Relaxed structures from a DFT study of these cases:
- As in place of one Al atom in the top plane of the Al/Ru-terminated RuAl(110) surface
- As in place of one Al atom 2.1 Å below the Al/Ru-terminated RuAl(110) surface
- As in place of one Al atom 4.2 Å below the Al/Ru-terminated RuAl(110) surface

They can include metastable forms, forms that only their symmetry keeps from distorting, and reference structures, such as a clean host or a free molecule. Many lattices were held, and may come from another functional. Learned potentials proposed many of the starting structures, and made any amorphous part.

A slab (35 Al, 1 As and 36 Ru atoms), relaxed in rev-vdW-DF2 with the first 24 atoms held:
72
Lattice="8.9748 0 0 -2.9916 8.4615 0 0 0 24.1" pbc="T T F"
Ru 4.487 0 5.5
Al 1.994 0.705 5.5
Ru -0.499 1.41 5.5
Al 5.983 2.115 5.5
Ru 3.49 2.821 5.5
Al 0.997 3.526 5.5
Ru -1.496 4.231 5.5
Al 4.986 4.936 5.5
Ru 2.493 5.641 5.5
Al 0 6.346 5.5
Ru -2.493 7.051 5.5
Al 3.989 7.756 5.5
Al 0 0 7.615
Ru 6.482 0.705 7.615
Al 3.989 1.41 7.615
Ru 1.496 2.115 7.615
Al -0.997 2.821 7.615
Ru 5.485 3.526 7.615
Al 2.992 4.231 7.615
Ru 0.499 4.936 7.615
Al -1.994 5.641 7.615
Ru 4.487 6.346 7.615
Al 1.994 7.051 7.615
Ru -0.499 7.756 7.615
Al 1.994 0.707 9.714
Ru 8.475 1.41 9.721
Al 5.982 2.118 9.713
Ru 3.49 2.821 9.721
Al 0.998 3.523 9.713
Ru -1.495 4.231 9.721
Al 4.986 4.934 9.714
Ru 2.492 5.643 9.721
Al -0.001 6.346 9.714
Ru -2.493 7.051 9.72
Al 3.989 7.756 9.714
Ru 1.496 8.46 9.721
Al -0.001 0 11.837
Ru 6.478 0.709 11.832
Al 3.991 1.401 11.834
Ru 1.496 2.117 11.84
Al -0.997 2.82 11.837
Ru 5.484 3.523 11.84
Al 2.989 4.24 11.834
Ru 0.502 4.932 11.832
Al -1.994 5.641 11.836
Ru 4.485 6.343 11.831
Al 1.994 7.051 11.843
Ru -0.496 7.759 11.831
Al 2.003 0.697 13.94
Ru -0.492 1.416 13.941
Al 5.983 2.104 13.949
Ru 3.49 2.82 13.904
Al 0.997 3.537 13.949
Ru 7.472 4.224 13.94
Al 4.977 4.943 13.94
Al -0.032 6.332 13.91
Ru -2.493 7.051 13.942
Al 4.021 7.77 13.909
Ru 2.481 5.669 13.975
Ru 1.508 8.433 13.976
Ru 6.453 0.675 16.036
Al 3.98 1.486 16.044
Ru 1.481 2.091 16.027
Ru 5.499 3.548 16.028
Al 3.001 4.153 16.043
Ru 0.527 4.965 16.036
Ru 4.437 6.33 16.033
Ru -0.447 7.771 16.033
Al -0.997 2.82 16.058
Al -1.982 5.667 16.052
As 1.995 7.051 16.11
Al 5.971 8.434 16.053

A slab (35 Al, 1 As and 36 Ru atoms), relaxed in rev-vdW-DF2 with the first 24 atoms held:
72
Lattice="8.9748 0 0 -2.9916 8.4615 0 0 0 24.1" pbc="T T F"
Ru 4.487 0 5.5
Al 1.994 0.705 5.5
Ru -0.499 1.41 5.5
Al 5.983 2.115 5.5
Ru 3.49 2.821 5.5
Al 0.997 3.526 5.5
Ru -1.496 4.231 5.5
Al 4.986 4.936 5.5
Ru 2.493 5.641 5.5
Al 0 6.346 5.5
Ru -2.493 7.051 5.5
Al 3.989 7.756 5.5
Al 0 0 7.615
Ru 6.482 0.705 7.615
Al 3.989 1.41 7.615
Ru 1.496 2.115 7.615
Al -0.997 2.821 7.615
Ru 5.485 3.526 7.615
Al 2.992 4.231 7.615
Ru 0.499 4.936 7.615
Al -1.994 5.641 7.615
Ru 4.487 6.346 7.615
Al 1.994 7.051 7.615
Ru -0.499 7.756 7.615
Ru 4.489 0.008 9.718
Al 1.993 0.704 9.712
Ru 8.47 1.414 9.717
Al 5.985 2.11 9.716
Ru 3.49 2.82 9.724
Al 0.997 3.526 9.712
Ru -1.496 4.231 9.725
Al 4.984 4.941 9.716
Ru 2.498 5.637 9.717
Al 0.001 6.348 9.712
Ru 6.48 7.043 9.718
Al 3.989 7.756 9.72
Al 0.044 0.017 11.791
Al 3.994 1.407 11.844
Ru 1.502 2.122 11.836
Al 7.974 2.813 11.843
Ru 5.485 3.526 11.816
Al 2.995 4.239 11.842
Ru 0.493 4.93 11.836
Al 6.975 5.644 11.844
Al 1.95 7.034 11.791
Ru -0.499 7.756 11.842
Ru 6.491 0.679 11.877
Ru 4.478 6.373 11.877
Al 1.995 0.696 13.946
Ru 8.459 1.378 13.936
Al 5.96 2.187 13.941
Ru 3.47 2.811 13.942
Al 0.997 3.526 13.929
Ru -1.476 4.241 13.943
Al 5.009 4.865 13.941
Ru 2.51 5.674 13.935
Al -0.001 6.356 13.946
Ru 6.447 7.062 13.94
As 3.989 7.757 13.927
Ru 1.531 8.451 13.94
Ru 6.487 0.666 15.966
Ru 1.502 2.145 16.028
Al 3.007 4.258 16.049
Ru 0.492 4.906 16.028
Ru 4.481 6.387 15.966
Ru -0.499 7.757 16.041
Al 0.057 0.036 16.124
Al 3.995 1.404 16.064
Al 7.962 2.794 16.05
Ru 5.484 3.526 16.068
Al 6.973 5.648 16.064
Al 1.937 7.016 16.123

A slab (35 Al, 1 As and 36 Ru atoms), relaxed in rev-vdW-DF2 with the first 24 atoms held:
72
Lattice="8.9748 0 0 -2.9916 8.4615 0 0 0 24.1" pbc="T T F"
Ru 4.487 0 5.5
Al 1.994 0.705 5.5
Ru -0.499 1.41 5.5
Al 5.983 2.115 5.5
Ru 3.49 2.821 5.5
Al 0.997 3.526 5.5
Ru -1.496 4.231 5.5
Al 4.986 4.936 5.5
Ru 2.493 5.641 5.5
Al 0 6.346 5.5
Ru -2.493 7.051 5.5
Al 3.989 7.756 5.5
Al 0 0 7.615
Ru 6.482 0.705 7.615
Al 3.989 1.41 7.615
Ru 1.496 2.115 7.615
Al -0.997 2.821 7.615
Ru 5.485 3.526 7.615
Al 2.992 4.231 7.615
Ru 0.499 4.936 7.615
Al -1.994 5.641 7.615
Ru 4.487 6.346 7.615
Al 1.994 7.051 7.615
Ru -0.499 7.756 7.615
Ru 4.487 0 9.706
Al 1.996 0.713 9.716
Ru 8.471 1.401 9.73
Al 5.979 2.12 9.717
Al 0.954 3.508 9.671
Ru -1.496 4.231 9.733
Al 5.029 4.954 9.671
Al 0.004 6.342 9.717
Ru -2.488 7.06 9.73
Al 3.986 7.748 9.716
Ru 3.482 2.843 9.756
Ru 2.501 5.618 9.756
Al 0 0 11.845
Ru 6.496 0.711 11.831
Al 4.009 1.348 11.837
Ru 1.519 2.154 11.836
Al -0.999 2.827 11.844
Ru 5.439 3.541 11.836
As 2.991 4.231 11.837
Ru 0.544 4.92 11.836
Al -1.993 5.634 11.844
Ru 4.463 6.307 11.836
Al 1.973 7.114 11.837
Ru -0.513 7.751 11.831
Al 1.995 0.716 13.934
Ru 8.467 1.402 13.943
Al 5.976 2.121 13.933
Ru 3.481 2.847 13.901
Ru -1.496 4.23 13.941
Ru 2.501 5.614 13.902
Al 0.006 6.34 13.933
Ru -2.484 7.058 13.943
Al 3.987 7.745 13.934
Ru 4.487 0 13.957
Al 0.954 3.506 13.996
Al 5.028 4.955 13.996
Ru 6.483 0.705 16.029
Al 3.988 1.413 16.049
Ru 5.482 3.512 16.046
Al 2.99 4.23 16.05
Ru 0.499 4.948 16.047
Al 1.994 7.047 16.049
Ru -0.501 7.755 16.029
Al 8.974 -0.001 16.057
Ru 1.507 2.106 16.05
Al -0.992 2.821 16.065
Al 6.973 5.639 16.065
Ru 4.475 6.354 16.051
